Relaxed structures from a DFT study of C on Ga's site at the Ga core of the 90° Shockley partial in GaAs (F-43m)

They can include metastable forms and reference structures, such as a clean host or a free molecule. Learned potentials proposed many of the starting structures, and made any amorphous part.

The defect in the dipole's cell (As288CGa287, charge -1), relaxed in r2SCAN:
576
Lattice="19.6274 -19.6999 0.0151 21.968 19.6999 -0.0305 0 0 16.0337" pbc="T T T"
As 20.435 -16.831 0.023
Ga 22.718 -15.999 0.019
As 15.673 -13.539 0.027
As 22.615 -13.545 0.012
Ga 17.991 -12.717 0.025
As 10.984 -10.262 0.033
As 17.963 -10.253 0.018
Ga 13.312 -9.419 0.01
Ga 20.281 -9.437 0.011
As 20.317 -6.977 0.011
Ga 29.466 -6.251 0.003
Ga 22.635 -6.155 0
Ga 8.623 -6.094 0.026
Ga 15.703 -6.14 0.007
As 15.828 -3.683 0.003
As 22.754 -3.696 -0.002
As 36.19 -3.738 0.028
As 8.537 -3.614 0.022
Ga 3.821 -2.864 0.022
Ga 18.189 -2.868 0.004
As 18.525 -0.423 0.007
As 38.172 -0.43 0.007
Ga 1.156 0.413 0.022
Ga 7.918 0.449 0.023
As 35.432 2.808 0.024
As 21.142 2.871 -0.007
As 14.363 2.979 -0.004
Ga 23.48 3.702 -0.012
Ga 37.734 3.693 0.013
Ga 16.645 3.756 -0.008
As 30.605 6.095 0.024
As 16.706 6.186 -0.001
As 23.589 6.161 -0.006
Ga 32.946 6.939 0.018
Ga 19.003 6.999 -0.009
Ga 25.924 6.973 -0.002
As 19.02 9.444 -0.001
As 25.959 9.44 -0.001
Ga 14.424 10.215 0.012
Ga 21.322 10.269 -0.008
Ga 28.287 10.267 0.012
As 14.393 12.651 0.048
As 21.284 12.722 -0.006
As 28.269 12.742 0
Ga 16.664 13.518 0.003
Ga 23.588 13.545 -0.007
As 23.486 16.001 -0.011
Ga 18.825 16.815 0
Ga 31.744 -3.003 0.106
As 3.521 -0.406 0.055
Ga 35.807 0.329 0.082
Ga 30.6 3.601 0.063
Ga 13.936 0.595 0.274
As 32.221 -0.689 0.43
Ga 11.651 0.626 1.169
As 12.223 -3.524 1.819
Ga 12.17 -6.024 1.936
As 28.742 -0.485 1.94
Ga 24.319 0.415 1.933
As 10.966 2.915 1.864
Ga 8.713 6.98 1.916
As 16.98 -16.825 2.035
Ga 19.277 -15.994 2.03
As 19.167 -13.537 2.024
As 26.043 -13.501 1.989
Ga 14.467 -12.751 2.035
Ga 21.468 -12.718 2.017
As 14.464 -10.261 2.023
As 21.432 -10.262 2.013
As 28.315 -10.283 1.966
Ga 30.62 -9.505 1.988
Ga 9.82 -9.392 2.035
Ga 16.797 -9.433 2.025
Ga 23.732 -9.436 2.007
As 30.612 -7.082 1.988
As 16.834 -6.962 2.029
As 23.757 -6.986 2.005
As 9.833 -6.892 2.026
Ga 19.172 -6.152 2.017
Ga 26.063 -6.181 1.993
As 5.042 -3.665 2.031
As 19.297 -3.691 2.023
As 26.148 -3.729 1.992
Ga 21.636 -2.86 2.002
Ga 28.454 -2.939 1.984
Ga 14.671 -2.812 1.984
Ga 35.095 -2.833 2.04
As 21.954 -0.411 1.992
Ga 17.493 0.415 2.038
Ga 39.31 0.415 1.994
As 4.231 2.866 2.009
As 17.711 2.871 2
As 24.637 2.865 1.983
Ga 34.182 3.531 2.044
Ga 20.018 3.703 1.998
Ga 27.02 3.654 1.986
Ga 6.468 3.768 1.987
Ga 13.205 3.82 1.961
As 27.093 6.13 1.995
As 34.106 6.052 2.016
As 13.269 6.235 1.99
As 20.126 6.158 1.996
Ga 29.445 6.933 2.034
Ga 15.573 6.994 2.003
Ga 22.439 6.988 1.996
As 15.58 9.427 2.012
As 22.475 9.447 1.998
As 29.467 9.428 2.015
Ga 17.868 10.259 2.002
Ga 24.792 10.272 2
As 17.828 12.704 2.001
As 24.769 12.735 1.999
Ga 20.116 13.534 1.999
Ga 27.088 13.572 2.006
As 20.011 15.981 1.992
Ga 22.291 16.816 1.99
As 22.011 19.275 1.984
Ga 32.887 -6.233 2.081
As 32.857 -3.809 2.128
Ga 7.362 -2.788 2.075
As 15.207 -0.409 2.087
As 34.649 -0.444 2.072
Ga 4.701 0.425 2.058
As 31.726 2.729 2.093
As 7.11 -0.33 2.187
Ga 31.054 0.322 2.268
As 11.702 -0.351 3.556
Ga 11.176 -2.739 3.9
Ga 27.636 0.384 3.905
Ga 35.971 0.379 3.903
As 14.276 2.869 3.948
Ga 9.852 3.803 3.902
As 9.852 6.23 3.925
As 20.438 -16.829 4.035
Ga 22.722 -15.998 4.033
As 15.688 -13.529 4.036
As 22.62 -13.547 4.019
Ga 18.004 -12.711 4.029
Ga 24.906 -12.717 4.011
As 10.98 -10.261 4.035
As 17.971 -10.251 4.026
As 24.867 -10.274 4.005
Ga 27.166 -9.486 3.977
Ga 13.297 -9.376 4.011
Ga 20.288 -9.437 4.019
As 27.164 -7.053 3.988
As 20.32 -6.979 4.019
As 13.312 -6.877 3.985
Ga 29.471 -6.324 3.987
Ga 22.634 -6.155 4.01
Ga 15.672 -6.104 4.03
Ga 8.671 -6.007 4.035
As 29.473 -3.914 3.97
As 22.747 -3.701 4.007
As 36.245 -3.738 4.012
As 15.763 -3.638 4.04
As 8.7 -3.5 4.04
Ga 3.798 -2.879 4.027
Ga 25.065 -2.883 3.995
Ga 18.145 -2.846 4.021
As 3.489 -0.421 4.012
As 25.326 -0.43 3.981
As 38.303 -0.425 4.04
Ga 1.161 0.417 4.008
Ga 14.002 0.399 4.04
Ga 20.844 0.422 4.025
As 28.153 2.812 4.011
As 35.464 2.829 4.039
As 21.144 2.872 4.001
As 7.573 2.996 3.995
Ga 16.573 3.689 3.995
Ga 23.484 3.698 3.989
Ga 37.76 3.707 4.011
As 16.68 6.143 4.002
As 23.594 6.162 3.995
Ga 32.945 6.937 4.013
Ga 12.142 7.022 3.993
Ga 18.981 6.971 3.999
Ga 25.93 6.981 3.994
As 12.136 9.446 3.997
As 19.011 9.423 4
As 25.971 9.454 4
Ga 14.441 10.224 4.019
Ga 21.311 10.256 4.003
Ga 28.303 10.295 4.009
As 14.424 12.652 4.042
As 21.276 12.709 4.003
As 28.307 12.782 4.005
Ga 16.693 13.521 4.012
Ga 23.578 13.534 4.002
As 23.469 15.988 3.998
Ga 18.88 16.818 4.009
Ga 31.7 -3.037 4.149
As 18.49 -0.402 4.091
Ga 30.595 3.571 4.09
As 30.604 6.075 4.059
Ga 8.073 0.613 4.314
As 31.222 -0.634 4.634
Ga 10.317 0.615 5.317
As 28.905 -0.614 5.734
As 34.895 -0.452 5.928
As 10.947 2.934 5.88
Ga 8.708 7.013 5.944
Ga 19.284 -15.994 6.048
As 19.172 -13.537 6.036
As 26.048 -13.503 6.025
Ga 14.504 -12.689 6.033
Ga 21.476 -12.721 6.03
As 21.437 -10.265 6.023
As 28.315 -10.254 5.987
As 14.474 -10.21 6.023
Ga 30.617 -9.47 6.014
Ga 9.815 -9.394 6.036
Ga 16.808 -9.416 6.026
Ga 23.739 -9.444 6.013
As 16.84 -6.954 6.023
As 23.761 -6.995 6.012
As 30.614 -7.044 6.016
As 9.824 -6.899 6.038
Ga 26.07 -6.205 5.998
Ga 19.175 -6.147 6.02
Ga 12.163 -6.038 6.013
As 26.143 -3.758 5.996
As 5.006 -3.705 6.026
As 19.294 -3.691 6.017
As 12.212 -3.55 6.003
Ga 28.448 -3.009 5.953
Ga 21.632 -2.864 6.01
Ga 35.109 -2.915 6.009
Ga 7.308 -2.821 6.024
As 21.943 -0.415 6.026
Ga 24.268 0.433 5.994
Ga 39.394 0.43 6.025
As 4.234 2.873 6.022
As 17.677 2.865 6.009
As 24.614 2.877 6.001
Ga 13.233 3.723 5.961
Ga 20.002 3.689 6.002
Ga 26.983 3.69 5.985
Ga 34.266 3.684 6.035
Ga 6.492 3.759 6.021
As 20.118 6.149 6.004
As 13.263 6.168 5.983
As 27.078 6.154 6.006
As 34.157 6.154 6.023
Ga 15.559 6.974 6.006
Ga 22.434 6.974 6
Ga 29.429 6.958 6.032
As 15.578 9.413 6.02
As 22.469 9.433 6.006
As 29.457 9.442 6.019
Ga 17.873 10.239 6.006
Ga 24.786 10.253 6.005
As 17.844 12.682 6.005
As 24.754 12.712 6.006
Ga 20.128 13.53 6.014
Ga 27.068 13.542 6.003
As 20.033 15.981 6.014
Ga 22.315 16.823 6.015
As 22.1 19.289 6.034
As 16.985 -16.823 6.052
Ga 32.912 -6.264 6.062
As 32.886 -3.835 6.109
Ga 14.616 -2.772 6.062
As 6.758 -0.412 6.109
Ga 4.484 0.41 6.069
Ga 17.267 0.425 6.08
As 31.934 2.805 6.112
As 14.852 -0.319 6.22
Ga 32.63 0.414 6.337
As 10.219 -0.358 7.648
Ga 27.878 0.403 7.84
Ga 10.813 -2.744 7.917
As 25.476 -0.425 7.921
Ga 35.948 0.374 7.932
Ga 9.854 3.795 7.877
As 9.842 6.219 7.943
Ga 22.737 -15.997 8.044
As 15.679 -13.528 8.04
As 22.634 -13.54 8.035
Ga 17.999 -12.71 8.038
Ga 24.917 -12.69 8.028
As 10.978 -10.247 8.046
As 17.967 -10.247 8.031
As 24.886 -10.245 8.02
Ga 13.301 -9.386 8.035
Ga 20.286 -9.433 8.025
Ga 27.19 -9.443 8
As 20.32 -6.974 8.023
As 27.209 -6.997 8.006
As 13.329 -6.896 8.02
Ga 22.639 -6.152 8.014
Ga 29.515 -6.2 8.016
Ga 8.596 -6.107 8.042
Ga 15.687 -6.125 8.03
As 36.237 -3.782 8.008
As 15.8 -3.667 8.026
As 22.757 -3.694 8.009
As 29.572 -3.746 7.999
As 8.512 -3.648 8.046
Ga 18.163 -2.861 8.026
Ga 25.081 -2.867 7.989
As 18.463 -0.414 8.041
As 38.263 -0.432 8.008
Ga 20.804 0.423 8.011
As 28.189 2.846 7.961
As 35.456 2.82 8.037
As 7.634 2.863 7.989
As 21.127 2.871 8.01
As 14.335 2.985 8.008
Ga 16.626 3.745 8.016
Ga 23.468 3.703 8.003
Ga 37.762 3.708 8.027
As 30.606 6.097 8.031
As 16.704 6.182 8.013
As 23.579 6.16 8.011
Ga 12.142 6.993 7.978
Ga 19.001 6.995 8.011
Ga 25.915 6.969 8.013
Ga 32.942 6.957 8.021
As 12.138 9.418 7.989
As 19.022 9.442 8.016
As 25.949 9.434 8.016
Ga 14.437 10.217 8.025
Ga 21.323 10.263 8.014
Ga 28.276 10.258 8.025
As 21.289 12.716 8.019
As 28.251 12.726 8.015
Ga 16.696 13.48 8.006
Ga 23.592 13.541 8.017
As 23.494 15.996 8.019
Ga 18.863 16.802 8.014
As 20.452 -16.826 8.057
Ga 3.829 -2.866 8.052
Ga 1.194 0.421 8.104
Ga 7.924 0.379 8.091
Ga 30.607 3.602 8.061
As 14.411 12.651 8.057
Ga 31.89 -3.014 8.172
As 3.537 -0.41 8.151
Ga 13.832 0.613 8.361
As 32.455 -0.625 8.643
Ga 11.562 0.67 9.418
As 34.705 -0.607 9.8
As 12.195 -3.459 9.93
As 28.759 -0.473 9.908
Ga 24.314 0.42 9.937
As 10.955 3.003 9.878
As 19.169 -13.533 10.04
As 26.06 -13.534 10.02
Ga 14.467 -12.746 10.043
Ga 21.471 -12.713 10.03
As 14.462 -10.257 10.032
As 21.438 -10.258 10.025
As 28.312 -10.275 10.003
Ga 30.62 -9.513 10.009
Ga 16.796 -9.432 10.037
Ga 23.739 -9.432 10.019
As 30.608 -7.089 10.009
As 16.834 -6.962 10.038
As 23.767 -6.982 10.015
As 9.828 -6.888 10.042
Ga 19.172 -6.153 10.028
Ga 26.075 -6.175 10.004
Ga 12.156 -5.984 10.001
As 19.296 -3.692 10.028
As 26.163 -3.72 9.994
Ga 35.11 -3.024 10.028
Ga 21.634 -2.86 10.009
Ga 28.472 -2.93 9.995
Ga 14.659 -2.805 10.021
As 21.95 -0.411 9.995
Ga 39.283 0.425 10.035
As 4.256 2.86 10.036
As 17.701 2.866 10.022
As 24.635 2.867 9.993
Ga 34.156 3.559 10.03
Ga 6.511 3.719 9.974
Ga 20.012 3.7 10.019
Ga 27.018 3.655 9.998
Ga 13.211 3.85 9.973
As 27.092 6.13 10.009
As 34.1 6.069 10.02
As 20.121 6.157 10.019
As 13.275 6.258 10.008
Ga 29.442 6.94 10.042
Ga 8.711 6.993 9.961
Ga 15.582 6.998 10.015
Ga 22.436 6.985 10.018
As 15.585 9.428 10.028
As 22.474 9.444 10.022
As 29.466 9.432 10.027
Ga 17.874 10.255 10.023
Ga 24.792 10.27 10.021
As 17.831 12.7 10.029
As 24.772 12.733 10.024
Ga 20.119 13.528 10.022
Ga 27.091 13.573 10.025
As 20.01 15.979 10.024
Ga 22.29 16.815 10.018
As 21.981 19.272 10.029
As 16.987 -16.818 10.055
Ga 19.288 -15.987 10.052
Ga 9.82 -9.387 10.053
Ga 32.897 -6.307 10.105
As 5.05 -3.66 10.059
Ga 7.365 -2.762 10.092
Ga 4.755 0.425 10.139
Ga 17.434 0.412 10.09
As 31.705 2.76 10.116
As 32.86 -3.884 10.198
As 15.116 -0.397 10.167
As 7.193 -0.3 10.321
Ga 31.031 0.365 10.347
Ga 27.656 0.377 11.908
Ga 9.864 3.803 11.91
Ga 22.729 -15.99 12.041
As 15.671 -13.545 12.045
As 22.614 -13.542 12.035
Ga 17.991 -12.722 12.042
Ga 24.903 -12.72 12.019
As 10.981 -10.262 12.05
As 17.965 -10.26 12.036
As 24.863 -10.277 12.02
Ga 27.159 -9.483 12.006
Ga 13.301 -9.388 12.027
Ga 20.283 -9.443 12.03
As 27.155 -7.052 12.009
As 20.321 -6.985 12.026
As 13.324 -6.892 12.003
Ga 29.465 -6.334 12.01
Ga 22.634 -6.156 12.017
Ga 15.683 -6.115 12.046
As 29.454 -3.923 11.985
As 22.748 -3.701 12.009
As 15.783 -3.65 12.048
Ga 3.794 -2.88 12.046
Ga 18.163 -2.855 12.035
Ga 25.065 -2.88 11.995
Ga 11.087 -2.669 12.005
As 3.466 -0.425 12.037
As 25.339 -0.428 11.976
As 38.082 -0.431 11.976
As 11.484 -0.175 11.964
Ga 1.133 0.418 12.04
Ga 20.864 0.421 12.035
Ga 35.681 0.394 11.994
As 28.15 2.812 12.024
As 35.412 2.848 12.029
As 14.279 2.881 11.957
As 21.152 2.871 12.015
As 7.61 2.975 12.033
Ga 16.585 3.693 12.019
Ga 23.491 3.697 12.005
Ga 37.746 3.69 12.018
As 16.675 6.143 12.023
As 9.861 6.222 11.971
As 23.598 6.159 12.013
Ga 32.941 6.937 12.032
Ga 12.148 7.012 12.021
Ga 18.978 6.972 12.024
Ga 25.933 6.977 12.013
As 12.133 9.433 12.02
As 19.006 9.424 12.027
As 25.973 9.45 12.018
Ga 14.442 10.195 12.043
Ga 21.309 10.255 12.025
Ga 28.304 10.289 12.027
As 21.273 12.709 12.028
As 28.307 12.776 12.024
Ga 16.68 13.502 12.041
Ga 23.576 13.533 12.023
As 23.465 15.987 12.022
Ga 18.839 16.816 12.021
As 20.444 -16.826 12.053
Ga 8.672 -6.03 12.057
As 36.214 -3.75 12.073
As 8.674 -3.525 12.065
As 18.514 -0.411 12.097
Ga 13.93 0.441 12.148
Ga 30.573 3.608 12.114
As 30.594 6.098 12.071
As 14.42 12.617 12.076
Ga 31.675 -3.05 12.189
Ga 8.326 0.683 12.519
As 31.145 -0.646 12.61
C 10.309 0.714 13.426
As 28.867 -0.642 13.761
As 10.86 2.671 13.832
As 26.04 -13.494 14.037
Ga 21.458 -12.726 14.042
As 21.423 -10.27 14.038
As 28.307 -10.268 14.011
As 14.48 -10.233 14.031
Ga 30.609 -9.485 14.034
Ga 16.811 -9.429 14.041
Ga 23.724 -9.448 14.024
As 30.595 -7.065 14.038
As 16.853 -6.968 14.035
As 23.745 -6.999 14.024
Ga 19.185 -6.155 14.033
Ga 26.051 -6.21 14.015
Ga 12.179 -6.07 14.028
As 26.108 -3.764 14.007
As 5.006 -3.701 14.043
As 19.312 -3.7 14.028
As 12.256 -3.577 13.983
Ga 28.411 -3.041 13.974
Ga 21.649 -2.867 14.021
Ga 7.312 -2.836 14.041
As 21.975 -0.419 14.03
As 34.72 -0.449 14.039
Ga 4.521 0.437 14.034
Ga 24.3 0.426 14.006
Ga 39.226 0.41 14.012
As 4.239 2.889 14.03
As 17.696 2.867 14.024
As 24.622 2.874 14.017
Ga 13.203 3.603 13.988
Ga 20.018 3.691 14.018
Ga 26.988 3.683 14.008
Ga 6.492 3.776 14.035
As 13.216 6.082 14.006
As 27.082 6.15 14.024
As 34.151 6.144 14.038
As 20.124 6.15 14.022
Ga 15.526 6.924 14.03
Ga 8.706 7.002 13.976
Ga 22.441 6.976 14.018
As 15.556 9.375 14.047
As 22.473 9.434 14.024
As 29.461 9.444 14.039
Ga 17.851 10.229 14.031
Ga 24.791 10.255 14.023
As 17.819 12.681 14.041
As 24.76 12.715 14.023
Ga 20.105 13.533 14.029
Ga 27.076 13.542 14.022
As 20 15.99 14.03
Ga 22.284 16.825 14.024
As 21.979 19.284 14.011
As 16.955 -16.828 14.059
Ga 19.264 -16.003 14.054
As 19.154 -13.545 14.05
Ga 14.501 -12.708 14.051
Ga 9.822 -9.405 14.059
As 9.835 -6.908 14.057
Ga 32.891 -6.283 14.083
As 32.837 -3.866 14.14
Ga 35.038 -2.901 14.063
Ga 14.661 -2.784 14.071
As 6.821 -0.412 14.09
Ga 17.331 0.423 14.089
As 31.889 2.836 14.117
Ga 34.229 3.672 14.07
Ga 29.429 6.961 14.059
As 14.937 -0.334 14.221
Ga 32.391 0.425 14.371
As 10.195 -0.239 15.32
Ga 10.844 -2.723 15.812
Ga 27.895 0.391 15.888
Ga 9.851 3.686 15.902
As 9.85 6.14 15.938
Ga 24.891 -12.687 16.035
As 24.862 -10.251 16.031
Ga 27.165 -9.462 16.014
As 27.168 -7.028 16.023
As 13.354 -6.94 16.017
As 29.48 -3.826 16.013
Ga 25.078 -2.87 16.017
As 25.487 -0.429 15.951
Ga 20.85 0.421 16.019
As 28.189 2.839 15.988
As 7.584 2.898 16.026
Ga 12.132 6.967 15.998
As 12.13 9.397 16.006
